Relaxed structures from a DFT study of these cases:
- the reaction Ga(hfac)2* + Hhfac(g) → Ga(hfac)3* + H* (on O) at a top Ga atom (originally bonded to 3 O) on bare β-Ga2O3(010)
- a top Ga atom (originally bonded to 3 O) carrying 3 hfac (the surface has 3 H on its O atoms) on bare β-Ga2O3(010)
- the etch reaction 1/2 Ga2O3(s) + 3 Hhfac(g) → Ga(hfac)3(g) + 1.5 H2O(g) of bulk Ga2O3 (C2/m)
- a top Ga atom (originally bonded to 3 O) carrying 2 hfac (the surface has 2 H on its O atoms) on bare β-Ga2O3(010)
- the reaction Ga(hfac)3* + 3 H* (on O) → Ga vacancy holding 3 H + Ga(hfac)3(g) at a top Ga atom (originally bonded to 3 O) on bare β-Ga2O3(010)
- the reaction Ga* + 3 Hhfac(g) → Ga vacancy holding 3 H + Ga(hfac)3(g) at a top Ga atom (originally bonded to 3 O) on bare β-Ga2O3(010)

They can include metastable forms and reference structures, such as a clean host or a free molecule. Learned potentials proposed many of the starting structures, and made any amorphous part.

A slab (C15F18Ga48H6O78), relaxed in r2SCAN+rVV10 with the first 40 atoms held:
165
Lattice="11.595 0 0 -2.9132 11.8541 0 0 0 27.5" pbc="T T F"
O 1.456 0.069 6.014
O 7.253 0.069 6.014
O 1.499 3.641 6.036
O 7.296 3.641 6.036
O 4.134 3.983 6
O 9.931 3.983 6
O -1.263 7.878 6
O 4.535 7.878 6
O 1.372 8.219 6.035
O 7.17 8.219 6.035
O 1.416 11.791 6.014
O 7.213 11.791 6.014
Ga 1.415 1.8 6.404
Ga 7.213 1.8 6.404
Ga -0.049 4.481 6.366
Ga 5.748 4.481 6.366
Ga 2.92 7.38 6.366
Ga 8.718 7.38 6.366
Ga 1.456 10.06 6.404
Ga 7.253 10.06 6.404
Ga 4.34 0.983 7.488
Ga 10.137 0.983 7.488
Ga 3.006 4.064 7.471
Ga 8.803 4.064 7.471
Ga -0.135 7.796 7.471
Ga 5.663 7.796 7.471
Ga -1.469 10.877 7.488
Ga 4.329 10.877 7.488
O 0.099 5.854 7.574
O 5.896 5.854 7.574
O 2.772 6.006 7.574
O 8.57 6.006 7.574
O 0.068 2.008 7.723
O 5.866 2.008 7.723
O 2.818 2.07 7.684
O 8.616 2.07 7.684
O 0.053 9.79 7.684
O 5.85 9.79 7.684
O 2.803 9.852 7.722
O 8.6 9.852 7.722
O 4.187 4.093 9.041
O 9.992 4.095 9.026
O 4.291 0.018 9.124
O 1.57 3.893 9.081
O 7.348 3.87 9.115
O -1.325 7.769 9.076
O 4.505 7.804 9.092
O 1.295 7.984 9.12
O -1.428 11.832 9.108
O 4.353 11.801 9.133
O 7.191 11.851 9.115
Ga 1.344 1.891 9.235
Ga 0.019 4.91 9.165
Ga 5.809 4.914 9.166
Ga 8.647 6.929 9.197
Ga 2.872 6.978 9.173
O 7.118 7.996 9.159
Ga 1.527 9.967 9.186
Ga 7.133 1.864 9.285
Ga 7.333 9.958 9.261
Ga 8.805 3.976 10.49
Ga 2.975 4.054 10.503
Ga 10.128 1.03 10.639
O 2.775 2.097 10.607
O 8.621 2.073 10.56
Ga -0.151 7.794 10.564
Ga 5.686 7.848 10.616
O 0.044 9.765 10.602
Ga 4.297 1.045 10.673
O 0.132 1.906 10.698
O 0.056 5.92 10.678
O 8.607 5.888 10.695
O 2.853 5.981 10.684
O 5.884 5.951 10.663
O 5.893 9.781 10.714
O 2.713 9.904 10.721
Ga 4.319 10.789 10.672
Ga -1.476 10.887 10.671
O 5.926 1.869 10.766
O 8.54 9.967 10.777
O 1.515 3.931 12.013
O 10.025 3.995 12.033
O 4.244 4.054 11.995
Ga 1.343 10.005 12.046
O 7.25 3.747 12.133
O 1.538 0.042 12.198
O 4.309 0.019 12.225
Ga -0.017 4.915 12.226
Ga 5.819 4.898 12.163
O -1.335 7.727 12.169
O 4.519 7.828 12.241
O 1.398 7.985 12.191
O 7.238 7.976 12.225
O 4.403 11.813 12.241
O 9.953 0.035 12.259
Ga 1.26 1.946 12.309
Ga 8.681 6.808 12.306
Ga 2.918 6.915 12.287
Ga 7.489 9.981 12.366
Ga 6.789 1.82 12.52
H 5.347 11.725 12.5
Ga 8.713 3.924 13.337
Ga 2.959 4.073 13.327
Ga -0.081 7.879 13.538
O 0.159 9.714 13.451
O 2.732 2.326 13.578
Ga 5.793 7.861 13.62
Ga 10.116 1.229 13.695
O 0.021 2.12 13.659
O 8.513 2.149 13.719
O 6.065 5.932 13.68
O 8.565 5.676 13.774
O 2.74 5.808 13.751
O 0.184 5.987 13.775
Ga -1.112 11.036 13.842
Ga 4.041 1.031 13.888
O 5.619 1.887 13.901
H 7.054 5.796 13.906
O 6.255 9.659 13.876
O 8.777 10.256 13.906
H 1.177 5.89 13.985
O 2.916 0.064 14.947
F 1.794 8.092 15.133
Ga 7.535 9.845 15.248
O 4.714 7.47 15.288
O 9.852 0.222 15.401
O 7.622 7.834 15.382
O -0.785 8.342 15.398
F 10.179 2.866 15.89
F 2.077 10.082 15.932
F 4.07 4.467 15.951
C 5.048 6.601 16.124
C 1.431 8.938 16.127
C -0.109 9.073 16.168
F 9.689 6.044 16.316
C 7.484 6.963 16.306
C 9.3 0.713 16.457
F 8.099 2.774 16.51
F 2.72 6.076 16.5
C 3.952 5.633 16.643
C 9.315 2.242 16.696
C 6.318 6.316 16.652
O 6.136 9.632 16.655
O 8.681 10.225 16.738
C 8.748 6.566 17.1
C -0.546 10.005 17.112
F 1.861 8.421 17.284
C -1.813 10.533 17.274
H 6.374 5.546 17.403
C 5.634 10.454 17.444
C 5.763 11.848 17.448
F 0.521 0.941 17.553
F 9.258 7.646 17.714
H 0.235 10.491 17.677
F 4.137 5.334 17.937
F 9.675 2.499 17.958
F 8.476 5.66 18.054
C -1.976 11.719 18.241
H 8.241 0.539 18.272
F 4.586 8.547 18.406
C 4.796 9.848 18.588
F 3.609 10.462 18.69
F 2.054 0.194 18.891
F 8.677 11.434 19.156
F 5.446 10.013 19.751

A slab (C15F18Ga48H6O78), relaxed in r2SCAN+rVV10 with the first 40 atoms held:
165
Lattice="11.595 0 0 -2.9132 11.8541 0 0 0 27.5" pbc="T T F"
O 1.456 0.069 6.014
O 7.253 0.069 6.014
O 1.499 3.641 6.036
O 7.296 3.641 6.036
O 4.134 3.983 6
O 9.931 3.983 6
O -1.263 7.878 6
O 4.535 7.878 6
O 1.372 8.219 6.035
O 7.17 8.219 6.035
O 1.416 11.791 6.014
O 7.213 11.791 6.014
Ga 1.415 1.8 6.404
Ga 7.213 1.8 6.404
Ga -0.049 4.481 6.366
Ga 5.748 4.481 6.366
Ga 2.92 7.38 6.366
Ga 8.718 7.38 6.366
Ga 1.456 10.06 6.404
Ga 7.253 10.06 6.404
Ga 4.34 0.983 7.488
Ga 10.137 0.983 7.488
Ga 3.006 4.064 7.471
Ga 8.803 4.064 7.471
Ga -0.135 7.796 7.471
Ga 5.663 7.796 7.471
Ga -1.469 10.877 7.488
Ga 4.329 10.877 7.488
O 0.099 5.854 7.574
O 5.896 5.854 7.574
O 2.772 6.006 7.574
O 8.57 6.006 7.574
O 0.068 2.008 7.723
O 5.866 2.008 7.723
O 2.818 2.07 7.684
O 8.616 2.07 7.684
O 0.053 9.79 7.684
O 5.85 9.79 7.684
O 2.803 9.852 7.722
O 8.6 9.852 7.722
O 4.188 4.095 9.039
O 9.991 4.104 9.031
O 4.291 0.017 9.123
O 1.576 3.896 9.079
O 7.351 3.874 9.115
O -1.345 7.767 9.066
O 4.501 7.804 9.092
O 1.287 7.978 9.123
O -1.427 11.83 9.108
O 4.359 11.801 9.134
O 7.194 11.851 9.112
Ga 1.35 1.891 9.233
Ga 0.023 4.908 9.164
Ga 5.81 4.914 9.166
Ga 8.632 6.917 9.204
Ga 2.868 6.975 9.18
O 7.113 7.995 9.163
Ga 1.529 9.963 9.185
Ga 7.136 1.865 9.284
Ga 7.342 9.958 9.261
Ga 8.805 3.983 10.499
Ga 2.98 4.058 10.502
Ga -0.19 7.791 10.546
Ga 10.131 1.042 10.625
O 2.78 2.099 10.602
O 8.622 2.079 10.556
Ga 5.682 7.846 10.614
O 0.049 9.747 10.592
Ga 4.3 1.044 10.671
O 0.13 1.927 10.687
O 0.086 5.927 10.671
O 8.614 5.894 10.717
O 2.87 5.989 10.702
O 5.897 5.951 10.661
O 5.904 9.78 10.722
O 2.715 9.904 10.713
Ga 4.322 10.786 10.673
Ga -1.468 10.881 10.672
O 5.931 1.866 10.767
O 8.549 9.959 10.775
O 1.526 3.931 12.012
O 4.26 4.037 11.981
O 10.036 4.002 12.038
Ga 1.347 10.002 12.049
O 7.262 3.749 12.135
O 4.316 0.013 12.222
O 9.949 0.046 12.234
O 1.538 0.063 12.178
Ga -0.004 4.925 12.223
Ga 5.827 4.898 12.162
O -1.276 7.661 12.197
O 4.57 7.827 12.243
O 4.392 11.804 12.245
Ga 1.261 1.955 12.297
Ga 8.707 6.802 12.345
Ga 2.979 6.911 12.316
O 1.494 8.02 12.281
O 7.277 7.986 12.27
Ga 7.468 9.992 12.353
Ga 6.795 1.818 12.519
H 5.328 11.708 12.52
Ga 8.725 3.919 13.344
Ga 2.98 4.054 13.318
O 0.045 9.714 13.355
Ga 0.031 7.875 13.54
O 2.737 2.312 13.58
Ga 10.127 1.224 13.672
O 0.032 2.113 13.662
O 8.519 2.136 13.707
O 6.049 5.916 13.687
Ga 5.833 7.876 13.65
O 8.578 5.662 13.813
O 2.792 5.783 13.763
O 0.221 5.969 13.78
Ga -1.138 11.054 13.826
Ga 4.048 1.018 13.884
O 5.622 1.884 13.9
H 7.023 5.771 13.932
O 6.24 9.707 13.885
O 8.739 10.32 13.876
H 1.202 5.854 14.008
O 2.933 0.024 14.932
F 2.428 9.159 14.874
O 4.587 7.542 15.2
Ga 7.549 9.869 15.238
O 7.384 7.802 15.286
O 9.889 0.246 15.425
O -0.004 8.246 15.485
F 10.088 2.926 15.837
C 4.83 6.706 16.094
C 1.957 9.52 16.076
C 0.45 9.175 16.201
F 3.74 4.628 16.257
C 7.252 6.976 16.259
F 2.231 10.811 16.254
C 9.261 0.751 16.427
F 2.45 6.369 16.363
F 9.618 6.789 16.409
O 9.125 9.65 16.408
F 8.007 2.778 16.455
C 9.234 2.284 16.641
C 6.081 6.363 16.638
C 3.644 5.908 16.69
O 6.376 9.695 16.803
F 2.65 8.852 17.02
C 8.499 6.656 17.097
C -0.238 9.916 17.169
C -1.603 10.152 17.179
C 8.624 0.041 17.421
H 6.112 5.631 17.43
F 0.338 0.424 17.48
C 5.768 10.507 17.535
F 8.447 5.399 17.575
H 0.362 10.546 17.808
F 9.595 2.554 17.903
F 3.726 5.876 18.031
H 8.113 0.594 18.195
F 8.548 7.482 18.163
C -2.126 11.207 18.163
F 4.89 8.582 18.621
C 5.083 9.888 18.771
F 8.43 10.712 18.858
F 3.903 10.475 19.012
F -1.213 11.63 19.036
F 5.862 10.077 19.846
